Relaxed point defects in MgZnSnO4 (P4322)

Each is one defect in a periodic cell, named by the atoms that it adds and removes. Nearby atoms may have rearranged, and its site needn't be the most stable one. Unless it was free, the lattice is the bulk crystal's, which may come from another functional.

One O vacancy (Mg16O63Sn16Zn16, charge +2), loosely relaxed in r2SCAN:
111
Lattice="6.0982 6.0982 -8.6218 6.0982 -6.0982 -8.6218 -6.0982 6.0982 -8.6218" pbc="T T T"
O 6.205 4.603 -23.649
Zn 4.012 7.623 -22.249
O 7.632 3.202 -21.631
Mg 6.101 4.693 -21.568
O 4.562 3.191 -21.477
O 4.551 6.002 -21.46
O 3.19 4.537 -19.472
O 6.028 4.568 -19.486
Sn 4.688 3.047 -19.4
Mg 4.689 6.094 -19.385
O 3.191 1.539 -19.331
O 6.029 1.531 -19.311
O 9.296 1.541 -19.316
O 3.193 7.647 -19.333
Zn 1.51 4.615 -18.362
Zn 7.617 4.576 -18.31
Zn 1.519 10.642 -18.326
O 10.72 0.107 -17.284
Sn 3.065 1.399 -17.28
O 4.53 2.9 -17.312
O 4.568 6.181 -17.344
O 7.651 0.077 -17.154
Mg 6.107 1.403 -17.246
Sn 9.166 1.421 -17.242
O 7.656 2.896 -17.163
Sn 3.047 7.517 -17.242
O 1.54 8.996 -17.162
O 1.504 0.094 -17.129
O 1.489 2.859 -17.143
O 1.532 6.156 -17.148
Zn 4.648 4.607 -16.206
O 2.824 1.532 -15.173
O 6.153 1.543 -15.171
O 8.969 1.545 -15.161
O 0.059 7.63 -15.164
O 2.896 7.637 -15.165
Mg 1.599 -0.143 -15.128
Mg 7.502 -0.005 -15.091
Sn 7.5 3.067 -15.096
Sn 1.624 3.192 -15.138
Mg 1.408 6.138 -15.073
Sn 1.418 9.128 -15.082
O 6.182 -1.525 -15
O 9.009 -1.544 -15.005
O 0.094 4.473 -15.032
O 2.988 4.649 -15.01
O 6.175 4.58 -14.997
Zn 4.603 1.53 -13.97
Zn -1.545 7.618 -14.012
O 1.532 -0.049 -13.08
O 1.562 3.176 -13.08
O 7.625 -2.902 -13.017
O 7.665 -0.055 -13.01
O 7.662 3.178 -13.013
O 1.519 6.011 -13.021
O 4.547 -2.894 -12.858
Sn 9.132 -1.471 -12.928
Sn 3.046 -1.431 -12.921
Mg 6.095 -1.403 -12.938
O 4.542 3.207 -12.853
Mg 0.001 4.649 -12.942
Sn 3.062 4.712 -12.893
Mg 6.097 4.694 -12.927
O -1.518 6.007 -12.869
O 4.552 -0.069 -12.85
O -1.559 3.191 -12.839
O 4.57 6.043 -12.844
Zn 1.528 1.515 -11.856
Zn 1.52 7.622 -11.859
Zn 7.58 1.527 -11.821
O 6.013 -1.534 -10.863
O -0.061 4.557 -10.872
O 6.021 4.569 -10.851
O 6.016 -4.562 -10.791
Sn 4.66 -3.043 -10.795
O 3.184 -1.545 -10.849
Mg 4.668 0 -10.771
Sn 4.667 3.053 -10.768
O -2.903 4.566 -10.848
O 3.192 4.568 -10.837
Mg -1.392 6.095 -10.797
Mg 4.674 6.096 -10.791
O -0.075 1.539 -10.715
O 3.189 1.547 -10.7
O 6.005 1.531 -10.682
Sn -1.419 3.062 -10.743
Zn 1.519 4.573 -9.682
Mg 6.143 -4.691 -8.855
O 4.613 -3.231 -8.684
O 4.56 0.067 -8.699
O -1.543 2.897 -8.688
O 4.551 2.901 -8.696
O -1.533 6.154 -8.702
Mg 0.007 1.414 -8.627
Sn 3.044 1.418 -8.618
Mg 6.088 1.409 -8.615
O 1.53 0.069 -8.537
O 1.539 2.902 -8.549
Zn 4.552 -1.529 -7.563
Zn -1.489 4.551 -7.539
Zn 4.573 4.562 -7.543
O 0.071 1.538 -6.552
Mg 1.418 0.011 -6.467
O 2.896 1.546 -6.543
Sn 1.421 3.051 -6.477
O 2.91 -1.557 -6.385
O -3.15 4.502 -6.384
Zn -1.519 1.536 -5.393
O 1.529 -0.072 -4.4
Sn 3.039 -1.403 -4.308
Zn 1.541 1.532 -3.284

One O vacancy (Mg16O63Sn16Zn16, charge +1, atomic moments summing to 0.6 μB), loosely relaxed in r2SCAN:
111
Lattice="6.0982 6.0982 -8.6218 6.0982 -6.0982 -8.6218 -6.0982 6.0982 -8.6218" pbc="T T T"
O 6.212 4.602 -23.646
Zn 4.168 7.636 -22.346
O 7.643 3.201 -21.633
Sn 3.047 4.641 -21.55
Mg 6.114 4.697 -21.568
O 4.57 3.198 -21.485
O 4.566 6.013 -21.467
O 3.204 4.547 -19.479
O 6.036 4.574 -19.491
Sn 4.698 3.051 -19.407
Mg 4.686 6.092 -19.379
O 3.204 1.549 -19.328
O 6.038 1.534 -19.321
O 9.303 1.549 -19.318
O 3.195 7.649 -19.33
Zn 1.53 4.584 -18.327
Zn 1.515 10.667 -18.314
O 4.573 0.07 -17.33
O 10.72 0.111 -17.297
Sn 3.079 1.437 -17.255
Mg 6.119 1.406 -17.254
O 4.571 2.909 -17.326
O 4.553 6.168 -17.321
O 7.665 0.078 -17.159
Sn 9.172 1.432 -17.245
O 1.537 2.88 -17.194
O 7.664 2.904 -17.166
O 1.525 6.168 -17.166
Sn 3.039 7.518 -17.242
O 1.54 9.005 -17.162
O 1.528 0.101 -17.139
Zn 4.545 4.576 -16.162
O 2.919 1.508 -15.175
O 6.173 1.535 -15.176
O 8.991 1.555 -15.163
O 0.065 7.629 -15.167
O 2.893 7.621 -15.167
Mg 1.582 -0.093 -15.12
Mg 7.516 -0.001 -15.094
Sn 1.384 3.009 -15.081
Sn 7.495 3.069 -15.1
Mg 1.402 6.081 -15.094
Sn 1.424 9.125 -15.082
O 6.187 -1.524 -15.005
O 9.016 -1.542 -15.008
O 0.043 4.548 -15
O 2.862 4.502 -15.016
O 6.149 4.575 -15.008
Zn 4.59 1.522 -13.996
Zn -1.534 7.616 -14.011
Zn 4.568 7.622 -14.013
O 1.547 -0.053 -13.058
O 7.639 -2.902 -13.019
O 7.666 -0.06 -13.016
O 1.531 3.192 -12.989
O 7.651 3.185 -13.017
O 1.528 6.02 -13.022
O 4.555 -2.899 -12.862
Sn 3.058 -1.428 -12.924
Mg 6.105 -1.404 -12.936
O 4.552 3.192 -12.852
Mg -0.003 4.685 -12.925
Sn 3.039 4.666 -12.938
Mg 6.085 4.688 -12.934
O 4.547 6.017 -12.869
O 4.567 -0.074 -12.846
O -1.556 3.203 -12.836
O -1.54 6.023 -12.849
Zn 1.533 7.616 -11.864
Zn 1.522 1.522 -11.847
Zn 7.592 1.528 -11.835
O 3.193 -1.542 -10.851
O 6.029 -1.532 -10.861
O -0.073 4.571 -10.851
O 3.197 4.564 -10.855
O 6.02 4.572 -10.855
O 6.016 -4.566 -10.782
Sn 4.673 -3.038 -10.795
Mg 4.681 0.002 -10.772
Sn 4.667 3.054 -10.771
O -2.911 4.564 -10.846
Mg -1.408 6.105 -10.783
Mg 4.666 6.098 -10.805
O -0.084 1.536 -10.697
O 3.192 1.544 -10.697
O 6.014 1.538 -10.687
Sn -1.422 3.067 -10.744
Zn 1.524 -1.519 -9.692
Zn 1.534 4.576 -9.697
Mg 6.159 -4.673 -8.816
O 4.608 -3.213 -8.693
O 4.556 0.072 -8.701
O -1.548 2.899 -8.686
O 4.551 2.908 -8.696
Mg -0.005 1.408 -8.617
Sn 3.043 1.425 -8.621
Mg 6.089 1.414 -8.618
O 1.529 0.073 -8.538
O 1.539 2.905 -8.55
Zn 4.551 -1.517 -7.544
Zn -1.495 4.571 -7.548
Zn 4.59 4.575 -7.548
Mg 1.402 0.008 -6.469
O 0.068 1.542 -6.547
O 2.898 1.544 -6.544
Sn 1.424 3.05 -6.479
O 2.89 -1.546 -6.381
O -3.154 4.509 -6.385
O 1.519 -0.071 -4.4
Sn 3.033 -1.404 -4.302
Zn 1.548 1.529 -3.266

One Mg vacancy (Mg15O64Sn16Zn16, charge -2), loosely relaxed in r2SCAN:
111
Lattice="6.0982 6.0982 -8.6218 6.0982 -6.0982 -8.6218 -6.0982 6.0982 -8.6218" pbc="T T T"
O 6.159 4.532 -23.607
Zn 4.551 7.624 -22.605
O 7.64 3.183 -21.622
O 4.558 3.193 -21.472
Mg 6.107 4.684 -21.547
O 4.558 6.014 -21.452
O 3.207 4.562 -19.486
O 6.033 4.565 -19.47
Sn 4.682 3.048 -19.388
Mg 4.687 6.095 -19.394
O 3.206 1.546 -19.349
O 6.03 1.535 -19.33
O 9.311 1.543 -19.313
O 3.193 7.646 -19.318
Zn 1.534 4.582 -18.323
Zn 1.509 10.674 -18.319
O 4.565 0.101 -17.338
Sn 2.964 1.416 -17.269
O 4.566 2.892 -17.332
O 4.563 6.169 -17.321
O 7.63 0.1 -17.153
Mg 6.098 1.421 -17.245
Sn 9.23 1.416 -17.219
O 7.63 2.892 -17.159
O 1.677 3.02 -17.165
O 1.536 6.187 -17.163
Sn 3.054 7.527 -17.235
O 1.541 8.983 -17.157
O 1.652 -0.064 -17.122
Zn 4.535 4.539 -16.168
O 2.886 1.543 -15.176
O 6.167 1.534 -15.16
O 0.078 7.629 -15.166
O 2.915 7.639 -15.16
Mg 1.336 0.019 -15.148
Mg 7.511 0.008 -15.099
O 8.991 1.545 -15.14
Sn 1.362 3.023 -15.149
Sn 7.515 3.047 -15.103
Mg 1.421 6.091 -15.087
Sn 1.434 9.145 -15.076
O 2.91 -1.568 -14.988
O 6.166 -1.528 -15.017
O 8.998 -1.545 -15.006
O 0.077 1.528 -14.957
O 0.06 4.589 -15.008
O 2.886 4.562 -15.01
O 6.163 4.564 -15.02
Zn 4.537 1.522 -14.041
Zn -1.516 7.623 -14.003
O 7.648 -2.89 -13.03
O 1.539 -0.09 -13.002
O 7.632 -0.074 -13.017
O 1.538 3.216 -13.022
O 7.639 3.192 -13.018
O 1.534 6.035 -13.01
Sn 3.054 -1.432 -12.92
Mg 6.09 -1.414 -12.931
Sn 9.148 -1.427 -12.935
O 4.565 -0.063 -12.857
O 4.557 3.183 -12.868
Mg 0.009 4.685 -12.937
Sn 3.046 4.667 -12.949
Mg 6.09 4.684 -12.943
O -1.534 6.024 -12.851
O 4.561 6.009 -12.866
O 4.561 -2.883 -12.846
O -1.55 3.207 -12.838
Zn 1.512 1.542 -11.905
Zn 7.614 1.525 -11.864
Zn 1.562 7.621 -11.827
O 3.212 -1.536 -10.858
O 6.039 -1.509 -10.86
O 3.188 4.53 -10.88
O 6.039 4.533 -10.883
O -2.899 4.553 -10.862
O -0.069 4.57 -10.852
Mg 4.678 -0.007 -10.78
Sn 4.666 3.049 -10.792
Sn -1.422 3.06 -10.768
Mg -1.413 6.107 -10.769
Sn 4.736 -3.073 -10.719
O -0.077 1.54 -10.699
O 3.184 1.541 -10.707
O 6.02 1.532 -10.701
Mg 4.764 6.117 -10.719
Zn 1.563 -1.559 -9.7
Zn 1.555 4.624 -9.697
O 4.42 -3.079 -8.703
O 4.562 0.089 -8.705
O -1.54 2.911 -8.693
O 4.556 2.884 -8.711
O 4.445 6.035 -8.746
Mg 0 1.411 -8.623
Sn 3.043 1.427 -8.63
Mg 6.098 1.418 -8.623
O 1.54 2.911 -8.553
O 1.533 0.07 -8.547
Zn -1.556 4.625 -7.55
Zn 4.565 -1.517 -7.545
Zn 4.59 4.576 -7.549
Mg 1.411 -0.003 -6.474
O 0.078 1.539 -6.547
O 2.905 1.548 -6.549
Sn 1.422 3.06 -6.477
O 2.891 -1.537 -6.383
Zn -1.511 1.542 -5.341
O 1.54 -0.083 -4.416
Sn 3.048 -1.426 -4.311
Zn 1.547 1.527 -3.263
O -0.077 1.529 -2.287

One Mg vacancy (Mg15O64Sn16Zn16, charge -1, atomic moments summing to 0.9 μB), loosely relaxed in r2SCAN:
111
Lattice="6.0982 6.0982 -8.6218 6.0982 -6.0982 -8.6218 -6.0982 6.0982 -8.6218" pbc="T T T"
O 6.165 4.538 -23.615
Zn 4.539 7.628 -22.604
O 7.644 3.187 -21.624
Sn 3.05 4.673 -21.552
O 4.56 3.194 -21.472
Mg 6.106 4.686 -21.548
O 4.56 6.019 -21.461
O 3.209 4.56 -19.484
O 6.036 4.568 -19.476
Sn 4.689 3.052 -19.39
Mg 4.688 6.098 -19.397
O 3.204 1.547 -19.343
O 6.031 1.532 -19.323
O 9.319 1.538 -19.306
O 3.194 7.648 -19.318
Zn 1.537 4.589 -18.327
Zn 1.517 10.647 -18.342
O 4.546 0.092 -17.33
Sn 2.983 1.445 -17.269
O 4.567 2.899 -17.329
O 4.564 6.173 -17.326
O 7.651 0.092 -17.16
Mg 6.098 1.419 -17.245
Sn 9.213 1.446 -17.222
O 7.629 2.899 -17.161
O 1.658 3.008 -17.17
O 1.534 6.185 -17.162
Sn 3.05 7.522 -17.235
O 1.541 8.991 -17.161
O 1.647 -0.061 -17.143
Zn 4.543 4.559 -16.168
O 2.877 1.538 -15.185
O 6.166 1.531 -15.166
O 0.075 7.631 -15.166
O 2.914 7.64 -15.16
Mg 1.355 0.011 -15.134
Mg 7.514 0.006 -15.096
O 8.991 1.547 -15.148
Sn 1.37 3.036 -15.148
Sn 7.506 3.053 -15.099
Mg 1.42 6.095 -15.087
Sn 1.434 9.138 -15.077
O 2.905 -1.56 -14.998
O 6.17 -1.528 -15.017
O 9.001 -1.546 -15.006
O 0.068 1.518 -14.987
O 0.06 4.585 -15.007
O 2.887 4.56 -15.012
O 6.159 4.568 -15.014
Zn 4.54 1.522 -14.039
Zn -1.519 7.622 -14.003
O 7.648 -2.893 -13.022
O 1.54 -0.086 -13.012
O 7.634 -0.073 -13.019
O 1.535 3.206 -13.028
O 7.637 3.194 -13.017
Sn 3.042 4.667 -12.951
O 1.535 6.034 -13.007
Sn 3.056 -1.432 -12.919
Mg 6.092 -1.413 -12.932
O 4.564 -0.065 -12.861
O 4.552 3.187 -12.865
Mg 0.006 4.686 -12.936
Mg 6.091 4.686 -12.941
O 4.559 6.012 -12.855
O 4.564 -2.892 -12.839
O -1.551 3.205 -12.846
O -1.536 6.025 -12.849
Zn 1.515 1.536 -11.894
Zn 7.617 1.523 -11.864
Zn 1.558 7.621 -11.829
O 3.211 -1.538 -10.856
O 6.039 -1.514 -10.861
O 3.195 4.541 -10.869
O 6.032 4.54 -10.874
O -2.902 4.553 -10.863
O -0.071 4.571 -10.851
Mg 4.679 -0.003 -10.781
Sn 4.666 3.041 -10.792
Sn -1.419 3.057 -10.775
Mg -1.416 6.105 -10.772
Sn 4.729 -3.062 -10.72
O -0.075 1.54 -10.699
O 3.185 1.543 -10.706
O 6.023 1.533 -10.701
Mg 4.745 6.111 -10.734
Zn 1.555 -1.54 -9.701
Zn 1.543 4.601 -9.7
O 4.439 -3.089 -8.699
O 4.564 0.087 -8.706
O -1.544 2.908 -8.699
O 4.557 2.892 -8.708
O 4.453 6.037 -8.725
Mg 0 1.412 -8.623
Sn 3.046 1.423 -8.63
Mg 6.098 1.416 -8.623
O 1.533 0.074 -8.542
O 1.544 2.909 -8.547
Zn 4.562 -1.509 -7.541
Zn 4.582 4.547 -7.525
Zn -1.543 4.6 -7.547
Mg 1.41 -0.001 -6.471
O 0.075 1.539 -6.546
O 2.905 1.55 -6.548
Sn 1.42 3.056 -6.471
O 2.889 -1.539 -6.384
Zn -1.514 1.536 -5.351
O 1.538 -0.078 -4.407
Sn 3.048 -1.425 -4.316
Zn 1.559 1.531 -3.265
O -0.069 1.521 -2.261

One Zn vacancy (Mg16O64Sn16Zn15, charge -2), loosely relaxed in r2SCAN:
111
Lattice="6.0982 6.0982 -8.6218 6.0982 -6.0982 -8.6218 -6.0982 6.0982 -8.6218" pbc="T T T"
O 6.155 4.543 -23.651
O 7.643 3.162 -21.63
Mg 6.114 4.712 -21.554
O 4.546 3.188 -21.476
O 4.545 6.017 -21.476
O 3.186 4.545 -19.476
O 6.015 4.546 -19.476
Sn 4.67 3.045 -19.4
Mg 4.705 6.113 -19.397
O 3.185 1.541 -19.319
O 6.018 1.53 -19.313
O 9.291 1.543 -19.317
O 3.16 7.644 -19.322
Zn 1.519 4.579 -18.3
Zn 1.532 10.656 -18.32
O 4.561 0.08 -17.323
O 10.662 0.08 -17.327
O 4.558 2.898 -17.324
O 4.539 6.155 -17.303
Sn 3.048 7.533 -17.255
O 1.532 0.074 -17.171
O 7.633 0.063 -17.168
Sn 3.045 1.428 -17.237
Mg 6.098 1.409 -17.243
Sn 9.143 1.421 -17.243
O 1.542 2.905 -17.154
O 7.641 2.907 -17.17
O 1.531 6.179 -17.163
Mg -0.003 7.522 -17.233
O 1.535 9.004 -17.157
Zn 4.56 4.573 -16.159
O 0.064 1.538 -15.197
O 2.91 1.545 -15.178
O 6.165 1.534 -15.165
O 9.004 1.543 -15.164
O 0.079 7.63 -15.163
O 2.9 7.635 -15.176
Mg 1.405 -0.006 -15.075
Mg 7.509 -0.002 -15.09
Sn 7.518 3.046 -15.091
Mg 1.422 6.095 -15.095
Sn 1.431 9.148 -15.075
O 6.178 -1.537 -15.011
O 8.998 -1.542 -15.007
Sn 1.421 3.048 -15.047
O 0.064 4.579 -15.035
O 2.917 4.575 -15.036
O 6.176 4.564 -15.009
Zn -1.483 1.523 -13.986
Zn 4.54 1.528 -13.976
Zn -1.523 7.618 -14.023
Zn 4.551 7.624 -14.015
O 1.511 -0.154 -13.115
O 1.527 3.32 -13.058
O 7.638 -2.911 -13.014
O 7.628 -0.081 -13.021
O 7.639 3.192 -13.017
O 1.542 6.067 -13.025
O 4.544 -2.895 -12.858
Sn 3.028 -1.374 -12.929
Mg 6.09 -1.421 -12.939
Sn 9.143 -1.428 -12.931
O 4.598 -0.079 -12.853
O -1.547 3.203 -12.865
O 4.579 3.209 -12.861
Sn -3.045 4.663 -12.926
Mg 0.02 4.692 -12.936
Sn 3.034 4.668 -12.936
Mg 6.089 4.679 -12.932
O -1.541 6.028 -12.851
O 4.56 6.026 -12.854
Zn 7.63 1.519 -11.853
Zn 1.52 7.629 -11.863
O 6.03 -1.54 -10.857
O -2.892 4.542 -10.857
O -0.079 4.597 -10.855
O 3.213 4.578 -10.851
O 6.028 4.564 -10.856
Sn 4.663 -3.043 -10.788
O 3.206 -1.546 -10.845
Mg 4.694 0.02 -10.773
Sn -1.373 3.025 -10.779
Sn 4.674 3.037 -10.776
Mg -1.422 6.091 -10.771
Mg 4.679 6.091 -10.78
O 6.019 -4.561 -10.703
O 6.069 1.542 -10.684
O -0.156 1.507 -10.595
O 3.325 1.531 -10.646
Zn 1.527 -1.483 -9.726
Zn 1.534 4.54 -9.735
O 4.549 -3.197 -8.708
O 4.58 0.067 -8.676
Sn 3.046 1.421 -8.656
O -1.573 2.923 -8.673
O 4.576 2.919 -8.673
Mg 6.098 -4.675 -8.623
Mg -0.007 1.401 -8.634
O 1.538 0.061 -8.515
O 1.544 2.91 -8.535
Zn 4.575 4.568 -7.556
Zn 4.575 -1.522 -7.548
Zn -1.533 4.568 -7.547
O 2.903 1.543 -6.552
Mg 1.424 -0.001 -6.467
O 0.073 1.53 -6.537
Sn 1.427 3.044 -6.476
O 2.901 -1.551 -6.383
O -3.175 4.524 -6.414
O 1.536 -0.081 -4.389
Zn 1.52 1.519 -3.239

One Zn vacancy (Mg16O64Sn16Zn15, charge -1, atomic moments summing to 0.9 μB), loosely relaxed in r2SCAN:
111
Lattice="6.0982 6.0982 -8.6218 6.0982 -6.0982 -8.6218 -6.0982 6.0982 -8.6218" pbc="T T T"
O 6.165 4.556 -23.639
O 7.648 3.181 -21.629
Mg 6.079 4.672 -21.552
O 4.545 3.181 -21.48
O 4.545 6.016 -21.471
O 3.182 4.545 -19.476
O 6.013 4.548 -19.476
Sn 4.667 3.04 -19.406
Mg 4.66 6.067 -19.404
O 3.19 1.539 -19.318
O 6.02 1.529 -19.316
O 9.294 1.547 -19.315
O 3.187 7.649 -19.325
Zn 1.511 4.577 -18.302
Zn 1.513 10.667 -18.318
O 4.557 0.078 -17.325
O 10.663 0.083 -17.324
O 4.558 2.899 -17.329
O 4.554 6.166 -17.32
O 1.53 0.076 -17.172
O 7.632 0.061 -17.169
Sn 3.04 1.433 -17.235
Mg 6.1 1.407 -17.243
Sn 9.143 1.422 -17.241
O 1.542 2.908 -17.158
O 7.637 2.905 -17.17
O 1.541 6.183 -17.167
Mg -0.001 7.523 -17.237
Sn 3.045 7.531 -17.249
O 1.552 9.009 -17.157
Zn 4.569 4.566 -16.161
O 0.064 1.54 -15.19
O 2.906 1.542 -15.172
O 6.163 1.533 -15.165
O 9.001 1.54 -15.163
O 0.088 7.635 -15.165
O 2.914 7.649 -15.176
Mg 1.402 0.008 -15.105
Mg 7.508 -0.001 -15.092
Sn 7.519 3.045 -15.092
Sn 1.42 3.055 -15.058
Mg 1.427 6.097 -15.094
Sn 1.431 9.149 -15.079
O 2.919 -1.553 -15.018
O 6.176 -1.542 -15.011
O 9 -1.541 -15.008
O 0.068 4.585 -15.035
O 2.924 4.58 -15.042
O 6.177 4.566 -15.013
Zn -1.497 1.52 -14
Zn 4.546 1.533 -13.98
Zn -1.52 7.611 -14.027
Zn 4.566 7.616 -14.002
O 1.489 -0.176 -13.115
O 1.527 3.316 -13.064
O 7.637 -2.909 -13.015
O 7.632 -0.08 -13.019
O 7.645 3.194 -13.016
O 1.546 6.074 -13.026
O 4.552 -2.902 -12.855
Sn 3.054 -1.404 -12.918
Mg 6.093 -1.417 -12.935
Sn 9.141 -1.437 -12.933
O 4.582 -0.08 -12.854
O -1.545 3.195 -12.858
O 4.576 3.209 -12.859
Sn -3.045 4.67 -12.933
Mg 0.024 4.696 -12.942
Sn 3.035 4.668 -12.937
Mg 6.091 4.679 -12.931
O -1.535 6.024 -12.851
O 4.562 6.023 -12.852
Zn 7.625 1.522 -11.863
Zn 1.529 7.629 -11.856
O 6.025 -1.533 -10.858
O -2.909 4.557 -10.855
O -0.077 4.577 -10.852
O 3.213 4.576 -10.853
O 6.022 4.56 -10.857
Sn 4.669 -3.042 -10.778
O 3.199 -1.546 -10.849
Mg 4.689 0.025 -10.769
Sn 4.668 3.029 -10.771
Sn -1.419 3.069 -10.79
Mg -1.419 6.094 -10.776
Mg 4.681 6.093 -10.779
O 6.022 -4.559 -10.7
O 3.307 1.53 -10.651
O 6.077 1.542 -10.686
O -0.199 1.495 -10.586
Zn 1.524 -1.492 -9.71
Zn 1.546 4.544 -9.727
O 4.548 -3.197 -8.705
O 4.588 0.064 -8.675
Sn 3.063 1.421 -8.654
O -1.55 2.915 -8.698
O 4.585 2.925 -8.665
Mg 6.097 -4.671 -8.623
Mg 0.006 1.401 -8.591
O 1.539 0.068 -8.519
O 1.536 2.901 -8.539
Zn 4.574 4.575 -7.556
Zn 4.576 -1.524 -7.547
Zn -1.526 4.578 -7.548
O 2.907 1.543 -6.555
Mg 1.431 -0.002 -6.465
O 0.076 1.53 -6.536
Sn 1.435 3.043 -6.474
O 2.903 -1.551 -6.383
O 1.536 -0.078 -4.392
Zn 1.52 1.519 -3.238

One Sn vacancy (Mg16O64Sn15Zn16, charge -4), loosely relaxed in r2SCAN:
111
Lattice="6.0982 6.0982 -8.6218 6.0982 -6.0982 -8.6218 -6.0982 6.0982 -8.6218" pbc="T T T"
O 6.163 4.536 -23.566
O 7.653 3.174 -21.628
O 4.565 3.223 -21.47
Sn 3.066 4.66 -21.548
Mg 6.088 4.66 -21.527
O 4.557 6.039 -21.473
O 5.987 4.548 -19.494
O 3.169 4.602 -19.479
Mg 4.685 6.083 -19.402
O 6.026 1.533 -19.312
O 9.286 1.551 -19.332
Sn 4.574 2.994 -19.277
O 3.193 7.636 -19.329
Zn 7.55 4.543 -18.332
Zn 1.52 4.551 -18.3
O 10.641 0.094 -17.355
Mg 0.171 1.388 -17.302
O 4.765 3.029 -17.293
O 4.57 6.191 -17.328
Mg 5.924 1.386 -17.187
Sn 9.147 1.441 -17.246
O 7.676 2.922 -17.152
O 1.333 3.029 -17.197
O 1.527 6.19 -17.162
Mg 0.005 7.52 -17.238
Sn 3.048 7.522 -17.244
O 1.539 8.968 -17.164
O 7.652 0.095 -17.135
Zn 4.578 4.551 -16.19
Mg 1.518 0.036 -15.195
O 0.072 1.533 -15.178
O 9.007 1.551 -15.159
Sn 1.524 2.994 -15.213
O 0.065 7.629 -15.156
O 2.905 7.635 -15.16
Mg 7.517 0 -15.091
O 6.199 1.53 -15.118
Sn 7.52 3.053 -15.1
Mg 1.414 6.082 -15.088
Sn 1.421 9.152 -15.092
O 2.919 -1.59 -14.976
O 6.184 -1.544 -14.974
O 9.023 -1.541 -15.017
O 0.112 4.547 -14.995
O 2.929 4.602 -15.01
O 6.191 4.584 -14.989
O 2.847 1.525 -14.933
Zn 4.523 1.52 -14.077
Zn -1.478 1.521 -14.04
Zn 4.566 7.622 -14.001
Zn -1.521 7.648 -13.932
O 7.636 -2.894 -13.017
O 1.513 -0.11 -12.971
O 7.645 -0.077 -13.014
O 1.534 3.223 -13.02
O 7.644 3.191 -13.019
Mg 0.01 4.659 -12.963
O 1.541 6.038 -13.017
Sn 3.042 -1.422 -12.923
Mg 6.101 -1.412 -12.93
O -1.555 3.173 -12.862
O 4.56 3.204 -12.851
Sn 3.033 4.66 -12.942
Mg 6.095 4.686 -12.938
O -1.512 5.988 -12.896
O 4.552 6.021 -12.853
O 4.552 -2.907 -12.85
O 4.568 -0.08 -12.841
Zn 7.629 1.524 -11.866
Zn 1.521 1.55 -11.936
Zn 1.477 7.62 -11.83
O 6.005 -1.514 -10.879
O -2.919 4.507 -10.893
O -0.064 4.537 -10.924
O 3.172 4.557 -10.851
O 6.012 4.556 -10.895
O -2.847 7.623 -10.935
O 5.997 -4.568 -10.75
Sn 4.675 -3.045 -10.769
O 3.181 -1.54 -10.845
Mg 4.676 0.003 -10.784
Sn -1.419 3.055 -10.778
Sn 4.668 3.062 -10.786
Mg 4.679 6.099 -10.777
O -0.065 1.531 -10.711
O 3.194 1.548 -10.699
O 6.02 1.536 -10.7
Mg -1.517 6.135 -10.674
Zn -4.541 4.638 -9.697
Zn 1.441 4.642 -9.688
O -1.325 5.974 -8.766
O 4.521 -3.176 -8.716
O 4.567 0.078 -8.702
O -1.54 2.869 -8.705
O 4.559 2.91 -8.703
Mg -0.005 1.421 -8.629
Sn 3.049 1.43 -8.623
O 1.531 0.078 -8.544
O 1.54 2.91 -8.543
O -4.778 5.973 -8.48
Zn -1.555 4.634 -7.552
Zn 4.658 4.642 -7.556
Zn 4.648 -1.555 -7.536
Mg 1.422 0.003 -6.462
O 0.078 1.536 -6.545
O 2.905 1.548 -6.547
Sn 1.43 3.061 -6.46
O 2.917 -1.541 -6.401
O 1.53 -0.081 -4.406
Sn 3.057 -1.421 -4.324
Zn 1.574 1.521 -3.169
